Relaxed structures from a DFT study of a free-standing 0.72 nm thick (100) film of NiAl (Pm-3m); 5 atomic layers, both faces Al-terminated, with 6.1 N atoms/nm² adsorbed in an ordered layer on the top face

They can include metastable forms, forms that only their symmetry keeps from distorting, and reference structures, such as a clean host or a free molecule. Many lattices were held, and may come from another functional.

A film (6 Al, 1 N and 4 Ni atoms), relaxed in PBEsol:
11
Lattice="2.8616 2.8616 0 -2.8616 2.8616 0 0 0 20.7" pbc="T T F"
Al -1.36 1.521 7.576
Al 1.502 1.521 7.576
Ni 0.071 2.951 8.895
Ni 0.071 0.09 8.973
Al -1.36 1.521 10.415
Al 1.502 1.521 10.415
Ni 0.071 0.09 11.747
Ni 0.071 2.951 11.968
Al -1.36 1.521 13.355
Al 1.502 1.521 13.355
N 0.071 0.09 13.856

A film (6 Al, 1 N and 4 Ni atoms), relaxed in r2SCAN:
11
Lattice="2.8616 2.8616 0 -2.8616 2.8616 0 0 0 20.7" pbc="T T F"
Al -1.36 1.521 7.585
Al 1.502 1.521 7.585
Ni 0.071 2.951 8.887
Ni 0.071 0.09 8.962
Al -1.36 1.521 10.413
Al 1.502 1.521 10.413
Ni 0.071 0.09 11.746
Ni 0.071 2.951 11.972
Al -1.36 1.521 13.35
Al 1.502 1.521 13.35
N 0.071 0.09 13.865
